Relaxed structures: Pnma Pt3Ge2(001) on R-3m GeSb2Te4(0001)

1 cell of Pt3Ge2(001) on 6 of GeSb2Te4(0001), with [010] along [10-10]; the film is strained by +4.0% and −2.5% in the plane and −0.4% along its normal. The learned potential PET-MAD placed the film on the substrate, for up to three pairs of terminations. DFT then relaxed up to 6 Å on each side of the interface, with the rest of the substrate held and the rest of the film rigid, and the same atoms of each slab alone.

The interface (44 Ge, 48 Pt, 24 Sb and 48 Te atoms), relaxed in r2SCAN+rVV10:
164
Lattice="0 7.3783 0 -12.7795 0 0 0 0 53.76" pbc="T T F"
Te -12.777 2.46 6.622
Te -8.518 2.46 6.622
Te -4.258 2.46 6.622
Te -10.648 6.149 6.622
Te -6.388 6.149 6.622
Te -2.128 6.149 6.622
Sb -10.644 1.232 8.321
Sb -6.384 1.232 8.321
Sb -2.124 1.232 8.321
Sb -12.774 4.921 8.321
Sb -8.514 4.921 8.321
Sb -4.254 4.921 8.321
Te -12.778 0.002 10.331
Te -8.518 0.002 10.331
Te -4.258 0.002 10.331
Te -10.648 3.692 10.331
Te -6.388 3.692 10.331
Te -2.129 3.692 10.331
Ge -8.52 2.459 11.988
Ge -4.26 2.459 11.988
Ge 0 2.459 11.988
Ge -10.65 6.149 11.988
Ge -6.39 6.149 11.988
Ge -2.13 6.149 11.988
Te -10.65 1.23 13.677
Te -6.39 1.23 13.677
Te -2.13 1.23 13.677
Te -8.52 4.919 13.677
Te -4.26 4.919 13.677
Te 0 4.919 13.677
Sb -8.52 0 15.685
Sb -4.26 0 15.685
Sb 0 0 15.685
Sb -10.65 3.689 15.685
Sb -6.39 3.689 15.685
Sb -2.13 3.689 15.685
Te -8.52 2.459 17.385
Te -4.26 2.459 17.385
Te 0 2.459 17.385
Te -10.65 6.149 17.385
Te -6.39 6.149 17.385
Te -2.13 6.149 17.385
Te -10.65 1.23 20.341
Te -6.39 1.23 20.341
Te -2.13 1.23 20.341
Te -8.52 4.919 20.341
Te -4.26 4.919 20.341
Te 0 4.919 20.341
Sb -8.52 0 22.041
Sb -4.26 0 22.041
Sb 0 0 22.041
Sb -10.65 3.689 22.041
Sb -6.39 3.689 22.041
Sb -2.13 3.689 22.041
Te -8.52 2.459 24.049
Te -4.26 2.459 24.049
Te 0 2.459 24.049
Te -10.65 6.149 24.049
Te -6.39 6.149 24.049
Te -2.13 6.149 24.049
Ge -10.65 1.23 25.738
Ge -6.39 1.23 25.738
Ge -2.13 1.23 25.738
Ge -8.52 4.919 25.738
Ge -4.26 4.919 25.738
Ge 0 4.919 25.738
Te -10.619 3.659 27.328
Te -4.246 0.042 27.411
Te -6.436 3.704 27.381
Te -2.079 3.705 27.434
Te -8.545 7.372 27.369
Te -12.757 0.005 27.453
Sb -0.002 2.377 29.338
Sb -4.342 2.53 29.283
Sb -6.452 6.268 29.338
Sb -8.433 2.427 29.354
Sb -10.587 5.962 29.517
Sb -2.164 6.279 29.71
Te -10.542 1.035 31.038
Te -4.447 4.994 31.025
Te -6.355 1.285 31.125
Te -8.37 4.88 31.12
Te -2.212 1.501 31.187
Te -11.841 4.225 31.753
Ge -1.305 5.815 32.303
Pt -1.035 0.624 33.541
Pt -3.453 1.939 33.721
Ge -11.207 0.71 33.801
Ge -7.787 6.098 33.831
Ge -4.327 4.228 33.858
Pt -3.373 6.535 33.928
Pt -12.092 5.804 33.973
Pt -12.221 2.934 34.127
Pt -1.83 4.284 34.145
Ge -4.789 0.664 35.336
Pt -5.758 5.755 35.306
Pt -7.355 0.678 35.371
Pt -9.776 1.982 35.436
Pt -5.749 2.941 35.446
Pt -9.737 6.596 35.362
Ge -1.494 2.203 35.465
Ge -10.684 4.304 35.478
Ge -1.345 6.367 35.49
Pt -8.154 4.312 35.587
Pt -1.804 4.324 37.03
Ge -7.722 2.354 37.135
Pt -12.128 2.912 37.131
Ge -4.511 4.318 37.148
Pt -12.079 5.765 37.076
Ge -7.702 6.305 37.122
Pt -3.484 6.596 37.109
Ge -11.078 0.66 37.17
Pt -3.47 2.033 37.158
Pt -1.017 0.64 37.389
Pt -8.205 4.314 38.631
Ge -10.863 4.317 38.832
Pt -9.809 6.595 38.847
Ge -4.688 0.622 38.868
Pt -9.802 2.055 38.851
Ge -1.426 2.688 38.859
Pt -5.757 2.889 38.864
Pt -5.757 5.714 38.871
Ge -1.448 5.974 38.86
Pt -7.356 0.627 39.057
Pt -0.965 0.628 40.366
Pt -12.146 5.715 40.548
Ge -11.076 0.624 40.553
Pt -3.414 2.054 40.563
Ge -7.816 2.688 40.563
Pt -12.147 2.89 40.56
Ge -4.472 4.317 40.591
Ge -7.839 5.974 40.563
Pt -3.418 6.593 40.571
Pt -1.813 4.313 40.798
Pt -7.381 0.651 42.107
Ge -4.704 0.634 42.237
Pt -5.782 5.741 42.204
Pt -9.831 6.581 42.217
Pt -9.866 2.043 42.306
Ge -1.372 2.325 42.313
Pt -5.741 2.904 42.291
Ge -10.929 4.312 42.29
Ge -1.351 6.301 42.305
Pt -8.237 4.305 42.432
Pt -1.806 4.331 43.854
Ge -7.792 6.305 43.915
Ge -11.167 0.618 44.028
Ge -7.8 2.34 43.979
Ge -4.391 4.322 43.957
Pt -12.163 5.696 44.034
Pt -3.42 6.632 43.96
Pt -0.983 0.611 44.09
Pt -3.401 2.038 44.169
Pt -12.152 2.899 44.216
Pt -5.823 5.725 45.37
Ge -4.868 0.561 45.535
Pt -5.816 2.851 45.486
Pt -9.748 6.623 45.465
Pt -9.744 2.078 45.586
Ge -1.417 2.618 45.646
Ge -10.678 4.382 45.552
Pt -8.166 4.373 45.586
Pt -7.403 0.565 45.81
Ge -7.73 2.583 47.2

The strained slab of Pnma Pt3Ge2(001) alone (32 Ge and 48 Pt atoms), relaxed in r2SCAN+rVV10:
80
Lattice="0 7.3783 0 -12.7795 0 0 0 0 28" pbc="T T F"
Ge -1.324 6.02 6.47
Pt -1.02 0.662 7.923
Ge -7.821 6.029 8.098
Pt -3.324 6.558 8.147
Ge -11.24 0.67 8.19
Pt -3.328 1.982 8.224
Ge -4.247 4.251 8.211
Pt -1.733 4.291 8.22
Pt -12.174 5.771 8.155
Pt -12.2 2.919 8.291
Pt -7.375 0.636 9.649
Ge -4.802 0.64 9.605
Pt -5.755 5.742 9.579
Pt -5.74 2.933 9.75
Ge -10.745 4.289 9.682
Ge -1.338 6.296 9.741
Pt -9.792 6.559 9.696
Pt -9.808 1.981 9.758
Ge -1.377 2.32 9.779
Pt -8.162 4.301 9.892
Pt -1.816 4.313 11.306
Ge -7.733 2.326 11.414
Ge -4.498 4.306 11.443
Pt -12.122 5.735 11.433
Ge -7.71 6.286 11.405
Pt -3.472 6.587 11.381
Ge -11.095 0.628 11.477
Pt -3.452 2.017 11.477
Pt -12.133 2.898 11.466
Pt -1.019 0.618 11.62
Pt -8.199 4.297 12.92
Pt -9.796 2.037 13.14
Ge -1.419 2.67 13.148
Ge -10.857 4.299 13.121
Ge -1.442 5.956 13.149
Pt -9.803 6.577 13.137
Ge -4.682 0.604 13.158
Pt -5.751 2.871 13.153
Pt -5.751 5.697 13.16
Pt -7.35 0.609 13.347
Pt -0.959 0.611 14.655
Ge -11.07 0.606 14.842
Pt -12.141 2.872 14.849
Pt -12.14 5.698 14.837
Pt -3.408 2.036 14.852
Ge -7.81 2.67 14.852
Ge -4.465 4.299 14.88
Ge -7.832 5.956 14.853
Pt -3.412 6.575 14.86
Pt -1.807 4.295 15.087
Pt -7.374 0.633 16.397
Ge -4.698 0.616 16.527
Pt -5.776 5.723 16.493
Pt -9.825 6.564 16.506
Pt -9.859 2.026 16.595
Ge -1.365 2.307 16.602
Pt -5.735 2.886 16.581
Ge -10.923 4.294 16.579
Ge -1.345 6.283 16.594
Pt -8.231 4.287 16.721
Pt -1.799 4.313 18.144
Ge -4.385 4.305 18.247
Ge -7.786 6.287 18.204
Pt -3.414 6.614 18.249
Ge -11.161 0.6 18.317
Ge -7.794 2.322 18.269
Pt -12.157 5.678 18.323
Pt -0.977 0.593 18.379
Pt -3.394 2.02 18.458
Pt -12.145 2.881 18.506
Pt -5.817 5.707 19.659
Ge -4.861 0.543 19.824
Pt -5.81 2.833 19.775
Ge -10.671 4.364 19.842
Pt -9.741 6.605 19.754
Pt -9.737 2.061 19.875
Ge -1.411 2.6 19.935
Pt -8.16 4.355 19.875
Pt -7.397 0.547 20.099
Ge -7.724 2.565 21.49

The interface (44 Ge, 48 Pt, 24 Sb and 48 Te atoms), relaxed in r2SCAN+rVV10:
164
Lattice="0 7.3783 0 -12.7795 0 0 0 0 56" pbc="T T F"
Te -12.777 2.46 7.375
Te -8.518 2.46 7.375
Te -4.258 2.46 7.375
Te -10.648 6.149 7.375
Te -6.388 6.149 7.375
Te -2.128 6.149 7.375
Sb -10.644 1.232 9.074
Sb -6.384 1.232 9.074
Sb -2.124 1.232 9.074
Sb -12.774 4.921 9.074
Sb -8.514 4.921 9.074
Sb -4.254 4.921 9.074
Te -12.778 0.002 11.085
Te -8.518 0.002 11.085
Te -4.258 0.002 11.085
Te -10.648 3.692 11.085
Te -6.388 3.692 11.085
Te -2.129 3.692 11.085
Ge -8.52 2.459 12.741
Ge -4.26 2.459 12.741
Ge 0 2.459 12.741
Ge -10.65 6.149 12.741
Ge -6.39 6.149 12.741
Ge -2.13 6.149 12.741
Te -10.65 1.23 14.43
Te -6.39 1.23 14.43
Te -2.13 1.23 14.43
Te -8.52 4.919 14.43
Te -4.26 4.919 14.43
Te 0 4.919 14.43
Sb -8.52 0 16.439
Sb -4.26 0 16.439
Sb 0 0 16.439
Sb -10.65 3.689 16.439
Sb -6.39 3.689 16.439
Sb -2.13 3.689 16.439
Te -8.52 2.459 18.139
Te -4.26 2.459 18.139
Te 0 2.459 18.139
Te -10.65 6.149 18.139
Te -6.39 6.149 18.139
Te -2.13 6.149 18.139
Te -10.65 1.23 21.094
Te -6.39 1.23 21.094
Te -2.13 1.23 21.094
Te -8.52 4.919 21.094
Te -4.26 4.919 21.094
Te 0 4.919 21.094
Sb -8.52 0 22.794
Sb -4.26 0 22.794
Sb 0 0 22.794
Sb -10.65 3.689 22.794
Sb -6.39 3.689 22.794
Sb -2.13 3.689 22.794
Te -8.52 2.459 24.802
Te -4.26 2.459 24.802
Te 0 2.459 24.802
Te -10.65 6.149 24.802
Te -6.39 6.149 24.802
Te -2.13 6.149 24.802
Ge -10.65 1.23 26.491
Ge -6.39 1.23 26.491
Ge -2.13 1.23 26.491
Ge -8.52 4.919 26.491
Ge -4.26 4.919 26.491
Ge 0 4.919 26.491
Te -10.649 3.639 28.142
Te -0.001 7.349 28.14
Te -8.476 0.013 28.173
Te -4.293 0.034 28.195
Te -6.34 3.734 28.177
Te -2.165 3.705 28.162
Sb -0.059 2.438 30.027
Sb -10.571 6.12 30.071
Sb -8.416 2.564 30.167
Sb -2.212 6.245 30.185
Sb -4.225 2.477 30.309
Sb -6.411 6.178 30.282
Te -10.599 1.224 31.704
Te -0.013 4.906 31.693
Te -2.101 1.248 32.039
Te -6.406 1.289 31.963
Te -8.556 4.941 31.984
Te -4.225 4.972 31.974
Ge -11.85 2.994 33.78
Ge -11.974 7.102 33.769
Pt -12.394 5.035 35.13
Pt -1.213 2.775 35.186
Pt -1.273 7.278 35.187
Ge -8.97 1.333 35.347
Pt -9.95 3.631 35.339
Ge -2.26 5.015 35.267
Pt -9.981 6.429 35.331
Pt -11.486 1.328 35.649
Ge -2.604 1.342 36.743
Pt -5.187 1.343 36.829
Ge -8.466 5.036 36.79
Pt -7.565 2.733 36.879
Pt -3.567 3.63 36.892
Pt -3.573 6.427 36.886
Pt -7.564 7.329 36.88
Ge -12.105 3.342 36.958
Ge -12.151 6.723 36.969
Pt -5.946 5.029 37.073
Pt -11.549 1.339 38.492
Ge -5.557 3.05 38.525
Pt -9.925 3.64 38.532
Pt -9.928 6.428 38.514
Ge -5.539 7.008 38.521
Ge -8.891 1.348 38.572
Pt -1.281 2.74 38.599
Ge -2.317 5.027 38.621
Pt -1.282 7.303 38.629
Pt -12.383 5.021 38.795
Pt -6.053 5.034 40.095
Ge -2.544 1.347 40.317
Pt -7.65 2.78 40.282
Ge -11.975 2.974 40.291
Pt -3.604 3.612 40.294
Ge -8.72 5.045 40.279
Pt -3.604 6.451 40.3
Ge -11.961 7.065 40.29
Pt -7.656 7.331 40.278
Pt -5.206 1.346 40.521
Pt -12.42 5.027 41.782
Ge -8.904 1.335 42.02
Pt -1.238 2.768 42.002
Ge -5.641 3.401 42.011
Pt -9.972 3.601 42.015
Ge -2.299 5.03 41.983
Pt -9.973 6.427 42.022
Ge -5.664 6.686 42.011
Pt -1.245 7.307 41.999
Pt -11.572 1.34 42.209
Pt -5.165 1.346 43.508
Ge -2.495 1.345 43.708
Pt -7.662 2.739 43.733
Pt -3.572 3.636 43.682
Ge -8.704 5.023 43.7
Pt -3.576 6.436 43.673
Pt -7.665 7.317 43.732
Ge -12.068 3.313 43.78
Ge -12.088 6.747 43.78
Pt -6.075 5.032 43.868
Pt -11.667 1.341 45.246
Ge -5.573 3.019 45.336
Ge -5.571 7.046 45.334
Pt -10.022 3.629 45.399
Pt -10.026 6.434 45.392
Ge -9.09 1.341 45.502
Pt -1.261 2.726 45.485
Pt -12.427 5.029 45.475
Ge -2.217 5.032 45.479
Pt -1.263 7.338 45.485
Pt -7.59 2.772 46.94
Pt -3.664 3.599 46.919
Ge -8.636 5.032 46.906
Pt -6.072 5.032 46.852
Pt -3.665 6.468 46.922
Pt -7.591 7.29 46.934
Ge -2.604 1.347 47.143
Pt -5.182 1.345 47.281
Ge -5.625 3.347 48.644
Ge -5.624 6.718 48.641

The strained slab of Pnma Pt3Ge2(001) alone (32 Ge and 48 Pt atoms), relaxed in r2SCAN+rVV10:
80
Lattice="0 7.3783 0 -12.7795 0 0 0 0 28" pbc="T T F"
Ge -12.116 2.903 6.434
Ge -12.116 7.131 6.434
Pt -12.3 5.017 7.748
Pt -1.216 2.817 8.144
Pt -1.218 7.218 8.142
Ge -2.258 5.016 8.162
Ge -9.064 1.327 8.297
Pt -10.046 3.623 8.253
Pt -10.047 6.412 8.255
Pt -11.574 1.327 8.359
Ge -2.625 1.329 9.603
Ge -8.456 5.019 9.579
Pt -5.209 1.331 9.686
Pt -7.591 2.723 9.736
Pt -7.59 7.315 9.748
Ge -12.099 3.343 9.784
Pt -3.582 3.622 9.774
Pt -3.581 6.418 9.767
Ge -12.108 6.691 9.785
Pt -5.952 5.019 9.941
Pt -11.551 1.327 11.295
Ge -8.903 1.337 11.448
Ge -5.563 3.032 11.382
Pt -9.931 3.63 11.401
Pt -9.929 6.409 11.395
Ge -5.548 7.004 11.38
Pt -1.268 2.733 11.451
Ge -2.301 5.019 11.48
Pt -1.265 7.297 11.464
Pt -12.368 5.014 11.614
Pt -6.038 5.021 12.946
Pt -7.635 2.767 13.133
Ge -11.96 2.961 13.142
Pt -3.589 3.598 13.146
Ge -8.704 5.031 13.131
Ge -11.946 7.052 13.142
Pt -7.641 7.318 13.129
Ge -2.529 1.334 13.168
Pt -3.589 6.438 13.152
Pt -5.191 1.333 13.373
Pt -12.405 5.014 14.634
Ge -2.283 5.016 14.835
Ge -8.888 1.321 14.871
Pt -1.223 2.754 14.854
Ge -5.626 3.387 14.862
Pt -9.957 3.588 14.867
Pt -9.957 6.414 14.874
Ge -5.648 6.673 14.863
Pt -1.23 7.294 14.85
Pt -11.557 1.327 15.06
Pt -5.15 1.333 16.36
Pt -3.556 3.623 16.533
Pt -3.561 6.423 16.524
Ge -2.479 1.332 16.559
Pt -7.647 2.726 16.584
Ge -12.053 3.3 16.631
Ge -8.689 5.01 16.551
Ge -12.073 6.733 16.631
Pt -7.649 7.304 16.583
Pt -6.06 5.018 16.719
Pt -11.651 1.328 18.098
Ge -5.558 3.006 18.188
Pt -10.011 6.42 18.243
Ge -5.556 7.033 18.186
Pt -1.246 2.712 18.336
Pt -10.007 3.615 18.25
Pt -12.411 5.016 18.326
Ge -2.202 5.018 18.331
Pt -1.248 7.324 18.336
Ge -9.075 1.328 18.354
Pt -6.056 5.019 19.704
Pt -7.575 2.759 19.791
Pt -3.649 3.585 19.77
Ge -8.621 5.019 19.757
Pt -3.65 6.455 19.774
Pt -7.575 7.277 19.785
Ge -2.588 1.333 19.994
Pt -5.166 1.332 20.132
Ge -5.61 3.334 21.495
Ge -5.609 6.705 21.493

The interface (44 Ge, 48 Pt, 24 Sb and 48 Te atoms), relaxed in r2SCAN+rVV10:
164
Lattice="0 7.3783 0 -12.7795 0 0 0 0 56" pbc="T T F"
Te -12.777 2.46 7.353
Te -8.518 2.46 7.353
Te -4.258 2.46 7.353
Te -10.648 6.149 7.353
Te -6.388 6.149 7.353
Te -2.128 6.149 7.353
Sb -10.644 1.232 9.052
Sb -6.384 1.232 9.052
Sb -2.124 1.232 9.052
Sb -12.774 4.921 9.052
Sb -8.514 4.921 9.052
Sb -4.254 4.921 9.052
Te -12.778 0.002 11.062
Te -8.518 0.002 11.062
Te -4.258 0.002 11.062
Te -10.648 3.692 11.062
Te -6.388 3.692 11.062
Te -2.129 3.692 11.062
Ge -8.52 2.459 12.719
Ge -4.26 2.459 12.719
Ge 0 2.459 12.719
Ge -10.65 6.149 12.719
Ge -6.39 6.149 12.719
Ge -2.13 6.149 12.719
Te -10.65 1.23 14.408
Te -6.39 1.23 14.408
Te -2.13 1.23 14.408
Te -8.52 4.919 14.408
Te -4.26 4.919 14.408
Te 0 4.919 14.408
Sb -8.52 0 16.416
Sb -4.26 0 16.416
Sb 0 0 16.416
Sb -10.65 3.689 16.416
Sb -6.39 3.689 16.416
Sb -2.13 3.689 16.416
Te -8.52 2.459 18.116
Te -4.26 2.459 18.116
Te 0 2.459 18.116
Te -10.65 6.149 18.116
Te -6.39 6.149 18.116
Te -2.13 6.149 18.116
Te -10.65 1.23 21.072
Te -6.39 1.23 21.072
Te -2.13 1.23 21.072
Te -8.52 4.919 21.072
Te -4.26 4.919 21.072
Te 0 4.919 21.072
Sb -8.52 0 22.772
Sb -4.26 0 22.772
Sb 0 0 22.772
Sb -10.65 3.689 22.772
Sb -6.39 3.689 22.772
Sb -2.13 3.689 22.772
Te -8.52 2.459 24.78
Te -4.26 2.459 24.78
Te 0 2.459 24.78
Te -10.65 6.149 24.78
Te -6.39 6.149 24.78
Te -2.13 6.149 24.78
Ge -10.65 1.23 26.469
Ge -6.39 1.23 26.469
Ge -2.13 1.23 26.469
Ge -8.52 4.919 26.469
Ge -4.26 4.919 26.469
Ge 0 4.919 26.469
Te -6.389 3.64 28.115
Te -2.076 3.705 28.135
Te -4.26 7.335 28.122
Te -12.73 0.033 28.166
Te -8.547 0.016 28.154
Te -10.687 3.732 28.172
Sb -4.16 2.462 30.01
Sb -8.656 2.593 30.144
Sb -6.446 6.081 30.056
Sb -2.062 6.232 30.153
Sb -0.033 2.48 30.272
Sb -10.622 6.177 30.285
Te -6.4 1.224 31.635
Te -4.216 4.896 31.698
Te -10.632 1.291 31.949
Te -0.027 4.973 31.945
Te -2.164 1.246 31.972
Te -8.483 4.931 32.034
Ge -5.508 3.074 33.752
Ge -5.415 7.127 33.797
Pt -7.527 3.685 35.155
Pt -5.042 5.084 35.18
Pt -7.486 6.503 35.206
Pt -3.372 7.341 35.227
Ge -8.492 1.399 35.275
Pt -3.458 2.819 35.265
Ge -2.416 5.066 35.315
Pt -5.978 1.397 35.603
Ge -8.899 5.083 36.734
Ge -2.008 1.389 36.767
Pt -9.861 2.796 36.839
Pt -11.471 5.086 36.812
Pt -9.859 7.374 36.824
Pt -1.066 3.681 36.891
Pt -1.071 6.473 36.911
Pt -12.23 1.391 37.05
Ge -5.449 3.41 36.954
Ge -5.369 6.79 36.964
Pt -5.903 1.396 38.476
Pt -3.412 2.795 38.549
Ge -11.789 3.368 38.503
Pt -7.536 6.484 38.534
Ge -11.781 6.806 38.506
Ge -8.59 1.397 38.559
Pt -7.54 3.69 38.56
Ge -2.375 5.072 38.606
Pt -3.406 7.354 38.595
Pt -5.067 5.077 38.798
Pt -12.262 1.406 40.06
Pt -9.815 0.006 40.3
Ge -2.141 1.403 40.261
Pt -9.814 2.831 40.293
Ge -5.483 3.032 40.288
Pt -1.08 3.665 40.28
Ge -8.746 5.098 40.297
Pt -1.087 6.503 40.276
Ge -5.506 7.125 40.288
Pt -11.414 5.093 40.486
Pt -5.023 5.092 41.795
Pt -3.424 0.005 41.977
Ge -8.529 1.403 42.019
Pt -3.425 2.83 41.988
Ge -11.874 3.032 41.992
Pt -7.471 3.666 41.992
Ge -2.354 5.096 41.981
Pt -7.476 6.505 42
Ge -11.896 7.125 41.992
Pt -5.871 1.407 42.227
Pt -11.411 5.085 43.492
Ge -2.189 1.403 43.705
Pt -9.815 2.794 43.705
Pt -1.121 3.685 43.701
Ge -8.77 5.082 43.657
Pt -1.127 6.493 43.706
Pt -9.817 7.371 43.693
Ge -5.413 3.372 43.776
Ge -5.418 6.808 43.771
Pt -12.316 1.398 43.853
Pt -5.829 1.398 45.268
Ge -11.832 3.406 45.324
Ge -11.825 6.771 45.323
Pt -7.465 3.692 45.38
Pt -7.47 6.48 45.379
Ge -8.401 1.397 45.468
Pt -3.446 2.802 45.455
Pt -5.07 5.09 45.468
Ge -2.479 5.09 45.508
Pt -3.45 7.376 45.456
Pt -12.271 1.4 46.87
Ge -2.046 1.401 46.94
Pt -9.867 2.863 46.893
Pt -9.868 7.31 46.902
Pt -1.022 3.656 46.97
Ge -8.812 5.086 46.968
Pt -1.022 6.525 46.962
Pt -11.437 5.088 47.272
Ge -11.771 3.074 48.665
Ge -11.781 7.103 48.665

The strained slab of Pnma Pt3Ge2(001) alone (32 Ge and 48 Pt atoms), relaxed in r2SCAN+rVV10:
80
Lattice="0 7.3783 0 -12.7795 0 0 0 0 28" pbc="T T F"
Ge -5.269 2.955 6.411
Ge -5.275 7.187 6.412
Pt -5.108 5.072 7.729
Ge -8.368 1.383 8.205
Pt -3.43 2.864 8.171
Pt -7.379 3.676 8.188
Ge -2.407 5.072 8.189
Pt -7.377 6.469 8.194
Pt -3.428 7.279 8.166
Pt -5.85 1.383 8.322
Ge -8.938 5.072 9.533
Ge -1.993 1.382 9.616
Pt -9.836 2.774 9.665
Pt -11.469 5.074 9.65
Pt -9.837 7.371 9.667
Ge -5.38 3.4 9.762
Pt -1.056 3.673 9.766
Pt -1.056 6.473 9.768
Ge -5.368 6.745 9.763
Pt -12.201 1.385 9.9
Pt -5.894 1.381 11.273
Ge -11.772 3.362 11.347
Ge -11.77 6.788 11.347
Ge -8.567 1.387 11.412
Pt -3.404 2.794 11.41
Pt -7.527 3.685 11.386
Pt -7.529 6.464 11.383
Pt -3.408 7.344 11.423
Ge -2.372 5.069 11.455
Pt -5.074 5.069 11.591
Pt -12.259 1.39 12.894
Ge -2.137 1.387 13.095
Pt -9.811 2.816 13.127
Ge -5.479 3.016 13.122
Pt -1.077 3.65 13.114
Ge -8.742 5.082 13.131
Pt -1.083 6.488 13.11
Ge -5.502 7.109 13.123
Pt -9.811 7.368 13.134
Pt -11.41 5.077 13.32
Pt -5.019 5.076 14.629
Pt -3.421 2.814 14.822
Ge -11.87 3.016 14.826
Pt -7.468 3.65 14.826
Ge -2.35 5.08 14.815
Pt -7.472 6.489 14.834
Ge -11.892 7.109 14.826
Pt -3.42 7.367 14.811
Ge -8.525 1.387 14.853
Pt -5.867 1.391 15.061
Pt -11.407 5.07 16.326
Ge -2.186 1.387 16.539
Pt -9.811 2.779 16.539
Pt -1.118 3.67 16.535
Ge -8.767 5.066 16.491
Pt -1.123 6.477 16.54
Pt -9.813 7.355 16.527
Ge -5.409 3.356 16.61
Ge -5.414 6.793 16.605
Pt -12.312 1.382 16.687
Pt -5.826 1.382 18.102
Ge -11.829 3.391 18.158
Pt -7.462 3.676 18.215
Pt -7.466 6.464 18.213
Ge -11.821 6.755 18.157
Ge -8.397 1.381 18.302
Pt -3.442 2.787 18.289
Pt -5.066 5.075 18.303
Ge -2.475 5.074 18.343
Pt -3.447 7.36 18.29
Pt -12.268 1.384 19.704
Pt -9.863 2.847 19.727
Pt -9.864 7.295 19.736
Ge -2.043 1.385 19.774
Pt -1.018 3.64 19.804
Ge -8.808 5.07 19.802
Pt -1.019 6.509 19.796
Pt -11.434 5.072 20.106
Ge -11.768 3.058 21.499
Ge -11.777 7.087 21.499
